Relaxed structures from a DFT study of OH on P's site in free-standing monolayer phosphorene

They can include metastable forms and reference structures, such as a clean host or a free molecule. Learned potentials proposed many of the starting structures, and made any amorphous part.

A slab (HOP143, charge +2), relaxed in r2SCAN+rVV10:
145
Lattice="19.7268 0 0 0 27.5215 0 0 0 18" pbc="T T F"
P 1.647 16.453 7.535
P 4.936 16.453 7.541
P 8.223 16.456 7.546
P 11.505 16.456 7.545
P 14.792 16.453 7.539
P 18.081 16.453 7.534
P 0.001 17.922 7.529
P 3.292 17.924 7.535
P 6.578 17.927 7.544
P 9.864 17.931 7.547
P 13.149 17.927 7.543
P 16.436 17.924 7.533
P 1.646 11.834 7.647
P 18.082 11.834 7.645
P 0.001 13.303 7.574
P 3.294 13.299 7.581
P 6.583 13.299 7.593
P 9.864 13.298 7.598
P 13.145 13.299 7.591
P 16.434 13.299 7.579
P 1.655 21.062 7.571
P 4.938 21.071 7.593
P 8.216 21.075 7.602
P 11.511 21.075 7.601
P 14.79 21.071 7.591
P 18.073 21.062 7.57
P 0.001 22.524 7.601
P 3.294 22.54 7.637
P 6.573 22.549 7.644
P 13.154 22.549 7.643
P 16.434 22.54 7.635
P 1.514 2.859 7.698
P 18.216 2.859 7.696
P 4.938 11.83 7.661
P 8.223 11.823 7.662
P 11.504 11.823 7.661
P 14.79 11.83 7.659
P 9.864 22.542 7.652
P 1.653 25.656 7.703
P 18.076 25.657 7.704
P 0.001 8.659 7.816
P 3.3 8.7 7.825
P 6.59 8.672 7.847
P 13.138 8.672 7.845
P 16.428 8.7 7.822
P 4.929 25.701 7.771
P 8.233 25.665 7.773
P 11.494 25.665 7.772
P 14.799 25.701 7.769
P 3.273 27.166 7.791
P 16.455 27.166 7.789
P 0.001 4.456 7.931
P 9.864 8.668 7.868
P 0.001 27.11 7.948
P 6.596 27.137 7.904
P 13.132 27.137 7.903
P 9.864 27.151 7.871
P 1.675 7.225 7.986
P 4.928 7.224 7.993
P 8.225 7.199 7.99
P 11.502 7.199 7.989
P 14.8 7.224 7.99
P 18.054 7.225 7.984
P 8.197 2.724 8.129
P 11.531 2.724 8.128
P 9.864 4.168 8.148
P 5.016 2.652 8.162
P 14.712 2.652 8.159
P 6.573 4.224 8.166
P 13.155 4.224 8.164
P 3.239 3.804 8.721
P 16.489 3.803 8.718
O 0.003 0.088 9.532
P 0 14.181 9.642
P 3.288 14.181 9.648
P 16.44 14.181 9.646
P 1.644 15.646 9.632
P 4.932 15.645 9.638
P 8.221 15.648 9.643
P 11.507 15.648 9.642
P 14.795 15.645 9.636
P 18.083 15.646 9.631
P 0 18.731 9.623
P 3.287 18.731 9.631
P 6.575 18.728 9.643
P 9.864 18.736 9.645
P 13.153 18.728 9.641
P 16.441 18.731 9.629
P 1.643 20.198 9.643
P 18.084 20.198 9.642
P 6.578 14.181 9.66
P 9.864 14.18 9.665
P 13.15 14.18 9.658
P 4.932 20.196 9.663
P 8.216 20.2 9.671
P 11.512 20.2 9.67
P 14.796 20.196 9.661
P 0 23.272 9.709
P 1.992 2.308 9.807
P 17.736 2.308 9.805
P 0 9.655 9.843
P 1.641 11.117 9.776
P 4.936 11.118 9.794
P 8.222 11.111 9.795
P 11.506 11.111 9.794
P 14.792 11.118 9.791
P 18.087 11.116 9.775
P 3.289 23.287 9.757
P 6.565 23.304 9.764
P 9.864 23.271 9.775
P 13.163 23.303 9.762
P 16.439 23.287 9.755
P 1.636 24.742 9.753
P 8.228 24.748 9.823
P 11.501 24.748 9.822
P 18.092 24.742 9.753
P 4.917 24.772 9.816
P 14.811 24.772 9.814
P 3.213 0.436 9.901
P 16.514 0.437 9.9
P 6.576 9.65 9.874
P 9.864 9.643 9.892
P 13.152 9.65 9.872
P 3.289 9.661 9.859
P 16.439 9.661 9.856
P 9.864 0.307 10.025
P 6.64 0.209 10.069
P 13.089 0.209 10.068
P 0 5.1 10.116
P 8.236 6.532 10.146
P 11.493 6.532 10.145
P 1.619 6.625 10.146
P 18.109 6.625 10.145
P 5.014 1.672 10.185
P 14.714 1.673 10.183
P 8.217 1.759 10.167
P 11.511 1.759 10.166
P 9.864 5.037 10.219
P 6.565 5.086 10.245
P 13.164 5.086 10.243
P 4.977 6.64 10.155
P 14.752 6.64 10.152
H 0.01 26.899 10.195
P 3.31 5.282 10.471
P 16.418 5.282 10.468

A slab (HOP143, charge +2), relaxed in r2SCAN+rVV10:
145
Lattice="19.7268 0 0 0 27.5215 0 0 0 18" pbc="T T F"
P 0.013 26.741 7.38
P 1.59 2.811 7.601
P 18.124 2.743 7.713
P 19.696 4.305 7.674
P 3.294 13.344 7.749
P 19.723 13.344 7.747
P 1.647 16.479 7.723
P 4.941 16.48 7.736
P 8.225 16.483 7.747
P 11.502 16.483 7.746
P 14.784 16.481 7.733
P 18.077 16.48 7.722
P -0.001 17.941 7.745
P 3.294 17.946 7.75
P 16.431 17.946 7.747
P 3.207 26.988 7.742
P 16.514 27.029 7.744
P 4.894 2.659 7.806
P 14.821 2.656 7.828
P 6.569 4.106 7.845
P 3.308 4.186 7.793
P 16.426 4.157 7.798
P 8.217 7.243 7.819
P 11.504 7.24 7.822
P 1.649 7.327 7.754
P 4.931 7.281 7.79
P 14.79 7.267 7.799
P 18.075 7.309 7.774
P 6.589 8.731 7.792
P 9.862 8.71 7.807
P 13.136 8.723 7.797
P 3.308 8.777 7.77
P 16.417 8.757 7.782
P 19.717 8.782 7.767
P 1.645 11.88 7.754
P 4.937 11.874 7.762
P 8.222 11.864 7.767
P 11.502 11.861 7.768
P 14.787 11.869 7.763
P 18.077 11.878 7.755
P 6.583 13.34 7.752
P 9.863 13.336 7.757
P 13.142 13.335 7.753
P 16.428 13.34 7.751
P 6.582 17.954 7.76
P 9.863 17.96 7.766
P 13.143 17.955 7.757
P 1.648 21.09 7.788
P 4.945 21.086 7.819
P 8.224 21.1 7.837
P 11.506 21.106 7.836
P 14.783 21.1 7.815
P 18.074 21.097 7.786
P 1.637 25.424 7.794
P 18.086 25.477 7.809
P 8.207 2.629 7.897
P 11.516 2.632 7.9
P 9.861 4.097 7.87
P 13.153 4.109 7.853
P 0 22.54 7.889
P 3.295 22.544 7.877
P 6.579 22.566 7.87
P 9.863 22.575 7.871
P 13.147 22.577 7.869
P 16.433 22.558 7.879
P 4.936 25.618 7.872
P 14.801 25.636 7.876
P 8.215 25.671 7.908
P 11.515 25.674 7.909
P 6.546 27.123 7.899
P 9.863 27.142 7.927
P 13.181 27.128 7.903
P 1.477 1.818 9.564
P 3.109 0.331 9.824
P 16.666 0.413 9.81
O 0.02 1.231 9.835
P 18.186 2.067 9.841
P 0.008 5.042 9.793
P 1.642 6.515 9.844
P 1.645 11.069 9.847
P 18.076 11.066 9.849
P -0.002 14.187 9.832
P 3.289 14.185 9.834
P 6.578 14.18 9.838
P 9.863 14.178 9.842
P 13.148 14.18 9.838
P 16.435 14.186 9.835
P 1.644 15.649 9.812
P 4.935 15.65 9.824
P 8.221 15.649 9.835
P 11.505 15.649 9.834
P 14.789 15.65 9.822
P 18.079 15.649 9.811
P 16.435 18.747 9.848
P 19.724 18.748 9.846
P 4.781 1.847 9.9
P 14.946 1.842 9.922
P 3.262 5.027 9.878
P 6.551 4.968 9.922
P 9.859 4.959 9.944
P 13.166 4.968 9.93
P 16.45 4.997 9.891
P 8.21 6.428 9.918
P 11.509 6.429 9.921
P 4.929 6.464 9.888
P 14.798 6.454 9.896
P 18.073 6.485 9.868
P -0.002 9.603 9.857
P 3.29 9.601 9.86
P 6.574 9.584 9.874
P 9.861 9.575 9.885
P 13.148 9.578 9.878
P 16.434 9.594 9.869
P 8.221 11.049 9.864
P 11.503 11.046 9.865
P 4.939 11.063 9.857
P 14.785 11.056 9.859
P 3.289 18.741 9.852
P 6.579 18.744 9.865
P 9.865 18.75 9.872
P 13.149 18.75 9.861
P 1.645 20.201 9.868
P 4.933 20.209 9.892
P 8.22 20.219 9.905
P 11.507 20.223 9.904
P 14.794 20.216 9.887
P 18.08 20.204 9.865
P 6.492 0.4 9.995
P 9.862 0.404 10.032
P 13.233 0.4 10.001
P 8.177 1.874 10.01
P 11.548 1.872 10.012
P 3.292 23.317 9.983
P 16.435 23.336 9.983
P 19.721 23.296 10.005
P 6.572 23.358 9.976
P 9.865 23.367 9.976
P 13.159 23.369 9.975
P 1.627 24.756 9.953
P 4.913 24.818 9.973
P 8.213 24.835 9.994
P 11.512 24.839 9.994
P 14.814 24.836 9.978
P 18.1 24.771 9.96
H 1.75 2.712 10.62

A slab (HOP143, charge +2), relaxed in r2SCAN+rVV10:
145
Lattice="19.7268 0 0 0 27.5215 0 0 0 18" pbc="T T F"
P 16.338 26.891 6.931
P 18.175 2.74 7.047
P 14.678 25.456 7.087
P 18.092 25.567 7.106
P 13.119 27.019 7.121
P 11.563 2.724 7.247
P 14.875 2.741 7.164
P 13.103 22.481 7.242
P 16.412 22.507 7.249
P 11.434 25.604 7.225
P 9.904 4.179 7.335
P 13.211 4.191 7.269
P 16.534 4.186 7.295
P 8.259 7.285 7.339
P 11.553 7.278 7.327
P 14.848 7.267 7.332
P 6.606 8.743 7.329
P 9.908 8.745 7.316
P 13.204 8.733 7.32
P 16.487 8.733 7.334
P 1.657 11.868 7.325
P 4.941 11.871 7.319
P 8.233 11.877 7.306
P 11.525 11.88 7.3
P 14.813 11.878 7.303
P 18.101 11.872 7.314
P 0.016 13.339 7.313
P 3.297 13.338 7.315
P 6.583 13.338 7.309
P 9.876 13.343 7.3
P 13.168 13.346 7.298
P 16.458 13.343 7.303
P 1.638 16.479 7.314
P 4.916 16.481 7.315
P 8.196 16.482 7.307
P 11.49 16.478 7.296
P 14.788 16.475 7.291
P 18.082 16.475 7.299
P 6.553 17.95 7.315
P 9.842 17.941 7.304
P 13.139 17.938 7.29
P 16.435 17.941 7.288
P 19.722 17.947 7.305
P 3.275 17.951 7.321
P 11.448 21.031 7.278
P 14.768 21.032 7.257
P 1.632 21.103 7.334
P 8.149 21.084 7.314
P 18.089 21.078 7.286
P 9.816 22.518 7.286
P 6.523 22.575 7.349
P 19.721 22.567 7.323
P 8.14 25.67 7.341
P 9.823 27.1 7.279
P 19.454 27.297 7.287
P 8.265 2.712 7.387
P 0.134 4.121 7.443
P 6.607 4.164 7.427
P 1.677 7.241 7.404
P 4.964 7.271 7.363
P 18.126 7.258 7.373
P 0.044 8.719 7.365
P 3.306 8.722 7.368
P 4.866 21.135 7.352
P 3.231 22.614 7.367
P 4.802 25.809 7.486
P 6.538 27.18 7.462
P 5.008 2.658 7.572
P 3.301 4.028 7.584
P 1.493 25.995 7.644
P 3.218 27.358 7.671
P 1.654 2.575 7.849
P 18.384 1.294 8.761
P 16.487 0.214 8.983
P 13.261 0.345 9.209
P 14.943 1.774 9.186
P 14.74 24.806 9.238
P 11.644 1.829 9.31
P 13.113 23.33 9.325
P 16.397 23.366 9.322
P 11.481 24.804 9.33
P 18.011 24.865 9.259
P 9.98 0.393 9.37
P 16.495 4.935 9.424
P 9.924 5 9.43
P 13.205 4.958 9.384
P 11.579 6.446 9.416
P 14.853 6.411 9.417
P 8.294 6.485 9.441
P 0.023 9.588 9.44
P 3.312 9.589 9.444
P 6.606 9.591 9.415
P 9.897 9.589 9.403
P 13.183 9.585 9.405
P 16.464 9.587 9.417
P 1.666 11.055 9.425
P 4.958 11.053 9.416
P 8.25 11.052 9.4
P 11.54 11.052 9.394
P 14.821 11.054 9.398
P 18.105 11.055 9.412
P 0 14.179 9.401
P 3.288 14.176 9.404
P 6.576 14.175 9.398
P 9.865 14.18 9.389
P 13.155 14.183 9.386
P 16.442 14.182 9.391
P 1.644 15.644 9.404
P 4.931 15.641 9.404
P 8.217 15.641 9.396
P 11.507 15.645 9.387
P 14.798 15.649 9.385
P 18.084 15.649 9.393
P 3.263 18.779 9.416
P 6.54 18.787 9.406
P 9.831 18.773 9.395
P 13.132 18.773 9.379
P 16.424 18.779 9.376
P 19.705 18.781 9.396
P 1.62 20.248 9.416
P 8.188 20.244 9.401
P 11.479 20.232 9.378
P 14.775 20.241 9.361
P 4.896 20.254 9.427
P 18.062 20.251 9.38
P 9.832 23.348 9.377
P 6.526 23.388 9.445
P 19.647 23.399 9.413
P 8.198 24.825 9.424
P 8.367 1.875 9.478
P 0.001 4.971 9.514
P 6.639 5.039 9.499
P 1.664 6.447 9.515
P 4.993 6.508 9.473
P 18.096 6.452 9.474
P 3.199 23.437 9.471
P 4.88 24.862 9.522
P 6.729 0.411 9.57
P 3.362 5.045 9.6
P 1.534 24.897 9.602
P 5.149 1.927 9.687
P 3.461 0.542 9.799
P 1.993 2.16 10.111
O 0.849 1.137 10.684
H 0.104 1.619 11.069

A slab (HOP143, charge +2), relaxed in r2SCAN+rVV10:
145
Lattice="19.7268 0 0 0 27.5215 0 0 0 18" pbc="T T F"
P 18.056 25.515 7.545
P 16.38 26.968 7.476
P 14.766 21.019 7.647
P 13.113 22.481 7.634
P 16.409 22.488 7.639
P 14.712 25.532 7.554
P 11.449 25.618 7.641
P 13.118 27.055 7.599
P 11.543 2.724 7.696
P 14.844 2.719 7.672
P 18.148 2.703 7.682
P 13.195 4.186 7.724
P 8.252 7.296 7.74
P 11.544 7.281 7.745
P 13.194 8.736 7.736
P 16.474 8.738 7.749
P 6.61 8.767 7.724
P 9.903 8.752 7.726
P 1.653 11.87 7.721
P 4.94 11.873 7.714
P 8.232 11.877 7.707
P 11.522 11.877 7.705
P 14.808 11.875 7.71
P 18.095 11.871 7.718
P 0.011 13.338 7.709
P 3.294 13.338 7.709
P 6.583 13.339 7.704
P 9.875 13.342 7.699
P 13.164 13.342 7.699
P 16.452 13.34 7.704
P 1.639 16.464 7.697
P 4.92 16.465 7.698
P 8.202 16.465 7.692
P 11.493 16.462 7.685
P 14.788 16.46 7.682
P 18.08 16.461 7.688
P 3.278 17.934 7.696
P 6.559 17.933 7.691
P 9.846 17.927 7.682
P 13.139 17.924 7.675
P 16.433 17.926 7.674
P 19.722 17.93 7.686
P 11.46 21.028 7.658
P 18.078 21.048 7.662
P 1.637 21.071 7.695
P 4.886 21.095 7.711
P 8.166 21.067 7.685
P 6.534 22.55 7.711
P 9.826 22.51 7.667
P 19.716 22.53 7.689
P 3.25 22.571 7.73
P 8.16 25.657 7.715
P 9.826 27.102 7.69
P 19.57 27.124 7.65
P 8.251 2.721 7.785
P 6.599 4.174 7.816
P 9.894 4.185 7.752
P 16.507 4.156 7.771
P 1.667 7.266 7.794
P 4.967 7.298 7.753
P 14.836 7.27 7.758
P 18.114 7.268 7.787
P 0.026 8.736 7.764
P 3.303 8.744 7.755
P 4.835 25.773 7.835
P 6.549 27.158 7.809
P 4.982 2.689 7.908
P 0.081 4.138 7.899
P 3.321 4.13 7.896
P 1.586 25.802 7.871
P 3.217 27.274 7.986
P 1.691 2.66 8.164
O 19.295 0.338 9.141
P 16.396 0.239 9.569
P 18.195 1.506 9.593
P 13.184 0.349 9.702
P 14.853 1.781 9.714
P 14.774 20.223 9.749
P 13.116 23.318 9.722
P 16.396 23.328 9.721
P 11.482 24.791 9.735
P 14.751 24.784 9.677
P 18.03 24.805 9.683
P 9.923 0.391 9.789
P 11.574 1.836 9.764
P 9.905 5.01 9.845
P 13.187 4.977 9.83
P 8.276 6.494 9.843
P 11.557 6.461 9.839
P 0.018 9.598 9.842
P 3.309 9.598 9.836
P 6.602 9.601 9.813
P 9.89 9.597 9.812
P 13.176 9.593 9.819
P 16.458 9.596 9.83
P 1.662 11.064 9.823
P 4.954 11.062 9.813
P 8.246 11.064 9.804
P 11.533 11.059 9.802
P 14.814 11.062 9.808
P 18.099 11.063 9.818
P 0 14.178 9.796
P 3.288 14.176 9.797
P 6.576 14.175 9.793
P 9.865 14.179 9.788
P 13.153 14.182 9.787
P 16.44 14.181 9.791
P 1.644 15.643 9.792
P 4.931 15.641 9.792
P 8.218 15.641 9.786
P 11.506 15.645 9.781
P 14.796 15.647 9.78
P 18.083 15.647 9.786
P 3.269 18.765 9.788
P 6.55 18.769 9.782
P 9.837 18.763 9.772
P 13.13 18.757 9.764
P 16.423 18.763 9.761
P 19.709 18.765 9.775
P 1.625 20.232 9.782
P 4.907 20.236 9.793
P 8.194 20.231 9.774
P 11.484 20.222 9.757
P 18.064 20.232 9.758
P 9.835 23.332 9.761
P 19.669 23.339 9.783
P 3.231 23.382 9.833
P 6.537 23.361 9.809
P 8.199 24.806 9.798
P 6.679 0.403 9.913
P 8.31 1.873 9.872
P 6.622 5.048 9.892
P 16.481 4.971 9.88
P 3.362 5.073 9.94
P 14.834 6.436 9.852
P 1.674 6.489 9.905
P 4.994 6.536 9.863
P 18.091 6.481 9.896
P 1.56 24.836 9.894
P 4.893 24.831 9.878
P 5.078 1.887 10.01
P 0.013 5.02 9.958
P 3.374 0.507 10.124
P 1.967 2.185 10.351
H 0.836 1.36 10.524

A slab (HOP143), relaxed in r2SCAN+rVV10:
145
Lattice="19.7268 0 0 0 27.5215 0 0 0 18" pbc="T T F"
P 16.374 26.97 7.486
P 14.707 25.529 7.571
P 18.052 25.515 7.557
P 13.117 27.06 7.617
P 11.542 2.725 7.709
P 14.842 2.723 7.684
P 18.144 2.703 7.683
P 13.192 4.194 7.74
P 1.639 16.461 7.735
P 4.921 16.461 7.736
P 8.202 16.46 7.731
P 11.493 16.457 7.726
P 14.787 16.456 7.724
P 18.08 16.458 7.728
P 3.279 17.933 7.73
P 6.56 17.933 7.725
P 9.846 17.928 7.718
P 13.139 17.924 7.712
P 16.432 17.925 7.711
P 19.721 17.929 7.722
P 11.459 21.022 7.687
P 14.765 21.017 7.677
P 18.078 21.048 7.69
P 1.637 21.071 7.721
P 4.886 21.095 7.738
P 8.166 21.063 7.712
P 9.827 22.511 7.692
P 13.111 22.481 7.661
P 16.408 22.49 7.668
P 19.716 22.531 7.716
P 6.535 22.553 7.734
P 8.165 25.649 7.727
P 11.451 25.616 7.659
P 9.827 27.104 7.7
P 19.564 27.123 7.651
P 8.251 2.726 7.792
P 6.601 4.187 7.832
P 9.895 4.195 7.767
P 16.506 4.164 7.788
P 1.667 7.271 7.837
P 4.968 7.303 7.797
P 8.253 7.301 7.783
P 11.544 7.288 7.788
P 14.836 7.275 7.801
P 18.113 7.273 7.831
P 0.026 8.743 7.817
P 13.194 8.747 7.793
P 16.473 8.746 7.804
P 3.302 8.751 7.808
P 6.611 8.777 7.777
P 9.903 8.763 7.781
P 1.653 11.866 7.779
P 4.94 11.868 7.771
P 8.233 11.873 7.765
P 11.522 11.873 7.765
P 14.808 11.871 7.771
P 18.094 11.867 7.777
P 0.01 13.337 7.763
P 3.295 13.337 7.761
P 6.584 13.338 7.756
P 9.876 13.343 7.753
P 13.164 13.342 7.755
P 16.452 13.339 7.76
P 3.25 22.573 7.753
P 4.841 25.76 7.839
P 6.553 27.156 7.806
P 4.985 2.695 7.906
P 0.079 4.142 7.908
P 3.32 4.138 7.907
P 1.581 25.799 7.871
P 3.22 27.267 7.971
P 1.691 2.665 8.166
O 19.298 0.34 9.139
P 16.396 0.241 9.575
P 18.197 1.513 9.593
P 13.184 0.353 9.716
P 14.854 1.79 9.721
P 13.115 23.319 9.742
P 16.395 23.333 9.744
P 14.748 24.791 9.694
P 18.029 24.812 9.695
P 9.92 0.39 9.796
P 11.57 1.842 9.772
P 13.187 4.965 9.849
P 0.001 14.183 9.843
P 3.289 14.18 9.843
P 6.576 14.178 9.839
P 9.865 14.182 9.836
P 13.152 14.186 9.836
P 16.44 14.185 9.84
P 4.932 15.649 9.83
P 8.217 15.649 9.826
P 1.645 15.651 9.83
P 11.506 15.654 9.823
P 14.796 15.655 9.822
P 18.084 15.654 9.826
P 3.27 18.768 9.816
P 6.55 18.771 9.81
P 9.836 18.763 9.802
P 13.13 18.758 9.796
P 16.423 18.765 9.792
P 19.71 18.769 9.804
P 1.626 20.238 9.806
P 4.907 20.242 9.818
P 8.195 20.238 9.801
P 11.483 20.228 9.785
P 14.773 20.229 9.778
P 18.064 20.237 9.784
P 9.836 23.335 9.78
P 19.669 23.348 9.803
P 3.231 23.392 9.849
P 6.538 23.363 9.828
P 8.2 24.814 9.81
P 11.482 24.797 9.752
P 6.676 0.4 9.906
P 8.306 1.877 9.872
P 6.623 5.035 9.911
P 9.905 4.998 9.865
P 16.481 4.956 9.899
P 14.833 6.427 9.885
P 1.672 6.474 9.937
P 4.995 6.529 9.896
P 8.277 6.488 9.877
P 11.557 6.454 9.873
P 18.09 6.469 9.93
P 0.019 9.595 9.894
P 3.309 9.595 9.889
P 6.603 9.598 9.866
P 9.889 9.594 9.868
P 13.175 9.59 9.875
P 16.457 9.593 9.885
P 1.663 11.064 9.877
P 4.954 11.064 9.867
P 8.246 11.066 9.86
P 11.532 11.062 9.86
P 14.814 11.063 9.867
P 18.1 11.064 9.874
P 1.56 24.848 9.896
P 4.896 24.843 9.885
P 5.074 1.887 10.002
P 0.011 5.004 9.97
P 3.365 5.06 9.953
P 3.375 0.498 10.108
P 1.968 2.173 10.348
H 0.833 1.351 10.514

A slab (HOP143), relaxed in r2SCAN+rVV10:
145
Lattice="19.7268 0 0 0 27.5215 0 0 0 18" pbc="T T F"
P 0 26.861 7.701
P 1.723 25.485 7.816
P 18.005 25.485 7.815
P 0.001 4.327 8.032
P 1.664 21.005 8.005
P 4.956 21.03 8.046
P 14.772 21.03 8.046
P 18.064 21.005 8.005
P 0.001 22.457 7.965
P 3.305 22.483 8.014
P 16.423 22.483 8.014
P 3.216 27.109 7.969
P 16.511 27.109 7.969
P 4.898 2.689 8.149
P 14.83 2.689 8.149
P 1.587 2.79 8.078
P 18.141 2.79 8.078
P 3.292 4.19 8.138
P 16.436 4.19 8.138
P 1.654 7.32 8.12
P 4.936 7.291 8.136
P 14.792 7.291 8.136
P 18.074 7.32 8.12
P 6.589 8.748 8.139
P 13.139 8.748 8.139
P 0.001 8.782 8.12
P 3.305 8.779 8.124
P 16.423 8.779 8.124
P 1.647 11.876 8.11
P 4.938 11.873 8.117
P 8.223 11.868 8.121
P 11.505 11.868 8.121
P 14.79 11.873 8.117
P 18.081 11.876 8.11
P 0.001 13.344 8.1
P 3.293 13.342 8.104
P 6.582 13.341 8.11
P 9.864 13.339 8.112
P 13.146 13.341 8.11
P 16.435 13.342 8.104
P 1.649 16.449 8.074
P 18.079 16.449 8.074
P 4.941 16.453 8.084
P 8.225 16.457 8.091
P 11.503 16.457 8.091
P 14.787 16.453 8.084
P 0.001 17.915 8.057
P 3.295 17.919 8.065
P 6.582 17.926 8.079
P 9.864 17.931 8.081
P 13.146 17.925 8.079
P 16.433 17.919 8.065
P 8.225 21.069 8.069
P 11.503 21.069 8.069
P 6.576 22.53 8.05
P 9.864 22.543 8.071
P 13.152 22.53 8.05
P 4.92 25.699 8.053
P 8.215 25.702 8.108
P 11.513 25.701 8.108
P 14.808 25.699 8.053
P 6.559 27.166 8.135
P 13.169 27.166 8.135
P 8.208 2.669 8.211
P 11.52 2.669 8.211
P 6.566 4.139 8.184
P 9.864 4.13 8.204
P 13.162 4.139 8.184
P 8.22 7.264 8.16
P 11.508 7.264 8.16
P 9.864 8.732 8.15
P 9.864 27.168 8.163
H 0 27.265 9.061
P 1.625 24.805 9.944
P 18.103 24.805 9.944
P 0.001 23.326 10.022
P 3.042 0.417 10.079
P 16.686 0.417 10.078
P 0.001 18.76 10.135
P 3.289 18.762 10.145
P 16.439 18.762 10.145
P 1.644 20.23 10.111
P 4.936 20.23 10.142
P 14.792 20.23 10.142
P 18.084 20.23 10.111
P 3.27 23.34 10.091
P 16.458 23.339 10.091
P 6.553 23.367 10.136
P 13.174 23.367 10.136
P 4.897 24.826 10.124
P 14.831 24.826 10.124
P 6.492 0.382 10.248
P 13.236 0.382 10.248
P 4.779 1.823 10.217
P 14.949 1.823 10.216
P 1.518 2.105 10.211
P 18.21 2.105 10.211
P 3.279 5.02 10.233
P 16.449 5.02 10.233
P 0.001 5.055 10.154
P 1.653 6.508 10.213
P 4.929 6.478 10.229
P 14.799 6.478 10.229
P 18.075 6.508 10.213
P 0.001 9.6 10.211
P 3.292 9.599 10.214
P 6.578 9.588 10.223
P 9.864 9.583 10.229
P 13.151 9.588 10.223
P 16.436 9.599 10.214
P 1.647 11.068 10.205
P 4.939 11.065 10.212
P 8.223 11.055 10.215
P 11.505 11.055 10.215
P 14.789 11.065 10.212
P 18.081 11.068 10.205
P 0.001 14.18 10.184
P 3.289 14.179 10.188
P 6.579 14.178 10.194
P 9.864 14.176 10.197
P 13.149 14.178 10.194
P 16.439 14.179 10.188
P 1.645 15.649 10.172
P 4.934 15.647 10.18
P 8.222 15.648 10.186
P 11.506 15.648 10.186
P 14.794 15.647 10.18
P 18.083 15.649 10.172
P 6.581 18.763 10.163
P 9.864 18.773 10.164
P 13.147 18.763 10.163
P 8.219 20.241 10.158
P 11.509 20.24 10.158
P 9.864 23.365 10.161
P 8.207 24.828 10.174
P 11.521 24.828 10.174
P 9.864 0.393 10.28
O 0.001 1.369 10.261
P 8.175 1.855 10.299
P 11.553 1.855 10.299
P 6.557 4.989 10.261
P 9.864 4.981 10.278
P 13.171 4.989 10.261
P 8.214 6.449 10.254
P 11.514 6.449 10.254

A slab (HOP143), relaxed in r2SCAN+rVV10:
145
Lattice="19.7268 0 0 0 27.5215 0 0 0 18" pbc="T T F"
P 19.672 3.744 7.546
P 1.65 11.842 7.512
P 4.931 11.849 7.527
P 14.81 11.847 7.516
P 18.096 11.842 7.502
P 8.224 11.861 7.532
P 11.517 11.859 7.532
P 0.01 13.316 7.491
P 3.289 13.32 7.501
P 6.573 13.326 7.51
P 9.872 13.332 7.51
P 13.169 13.322 7.506
P 16.455 13.317 7.493
P 1.657 16.488 7.493
P 4.941 16.486 7.504
P 8.232 16.479 7.509
P 11.53 16.481 7.508
P 14.818 16.481 7.495
P 18.103 16.487 7.488
P 9.881 17.948 7.531
P 0.016 17.962 7.504
P 3.299 17.96 7.513
P 6.589 17.954 7.527
P 13.175 17.953 7.518
P 16.46 17.957 7.504
P 17.805 2.611 7.568
P 16.274 4.163 7.604
P 1.665 7.143 7.644
P 14.779 7.244 7.626
P 18.086 7.178 7.557
P 0.025 8.625 7.561
P 3.273 8.658 7.607
P 6.563 8.708 7.615
P 9.853 8.743 7.617
P 13.147 8.728 7.597
P 16.456 8.675 7.565
P 4.947 21.111 7.603
P 8.237 21.085 7.62
P 11.532 21.08 7.6
P 14.836 21.128 7.578
P 1.658 21.164 7.585
P 18.124 21.157 7.562
P 16.472 22.619 7.595
P 0.024 22.652 7.639
P 0.926 1.682 7.656
P 14.646 2.697 7.735
P 13.046 4.189 7.742
P 4.932 7.213 7.696
P 8.221 7.261 7.694
P 11.492 7.27 7.666
P 9.887 22.548 7.673
P 3.322 22.609 7.661
P 6.602 22.564 7.685
P 13.166 22.565 7.651
P 14.764 25.651 7.736
P 11.429 2.713 7.801
P 9.806 4.181 7.827
P 4.97 25.641 7.832
P 8.239 25.618 7.808
P 11.503 25.633 7.783
P 9.863 27.095 7.815
P 13.118 27.117 7.78
P 3.385 27.162 7.819
P 16.295 27.219 7.842
P 8.187 2.71 7.886
P 6.567 4.191 7.871
P 1.547 25.991 7.886
P 18.211 26.129 7.879
P 6.616 27.091 7.892
P 5.033 2.63 7.988
P 3.212 3.816 8.19
P 19.425 0.249 8.915
P 2.083 2.31 9.435
P -0.001 4.762 9.627
P 18.133 6.299 9.624
P 0.003 9.54 9.621
P 16.461 9.558 9.632
P 1.628 11.028 9.608
P 14.828 11.044 9.615
P 18.103 11.022 9.596
P 4.912 11.056 9.63
P 8.212 11.083 9.637
P 11.522 11.082 9.638
P 0.011 14.167 9.572
P 3.29 14.17 9.581
P 6.578 14.173 9.591
P 9.877 14.174 9.591
P 13.174 14.169 9.586
P 16.46 14.166 9.575
P 1.649 15.64 9.575
P 4.933 15.64 9.586
P 8.227 15.638 9.591
P 11.528 15.637 9.589
P 14.819 15.637 9.578
P 18.099 15.638 9.57
P 6.582 18.737 9.632
P 9.889 18.728 9.636
P 0.014 18.777 9.599
P 3.286 18.761 9.613
P 13.195 18.753 9.617
P 16.475 18.767 9.6
P 1.654 20.243 9.638
P 14.834 20.232 9.64
P 18.104 20.249 9.621
P 17.981 1.827 9.658
P 16.399 4.946 9.69
P 1.558 6.337 9.742
P 14.809 6.482 9.738
P 3.276 9.573 9.659
P 6.571 9.609 9.673
P 9.866 9.624 9.68
P 13.161 9.602 9.662
P 4.942 20.213 9.661
P 8.239 20.193 9.679
P 11.534 20.2 9.662
P 0.014 23.421 9.748
P 16.505 23.411 9.696
P 13.124 5.056 9.813
P 11.505 6.549 9.793
P 4.937 6.57 9.842
P 8.226 6.562 9.83
P 3.305 23.311 9.792
P 6.603 23.276 9.818
P 9.901 23.265 9.801
P 13.185 23.289 9.775
P 11.532 24.75 9.849
P 1.705 24.827 9.778
P 14.798 24.798 9.797
P 18.112 24.906 9.819
P 9.884 0.39 9.909
P 13.118 0.434 9.876
P 3.355 0.54 9.872
P 16.284 0.476 9.921
P 11.479 1.884 9.888
P 14.681 1.973 9.87
P 6.581 5.096 9.923
P 9.859 5.081 9.885
P 8.259 24.732 9.87
P 4.968 24.761 9.885
P 6.681 0.311 10.015
P 8.251 1.847 9.974
P 3.342 5.067 10.046
P 5.111 1.835 10.069
O 0.151 27.459 10.433
H 0.837 26.757 10.512
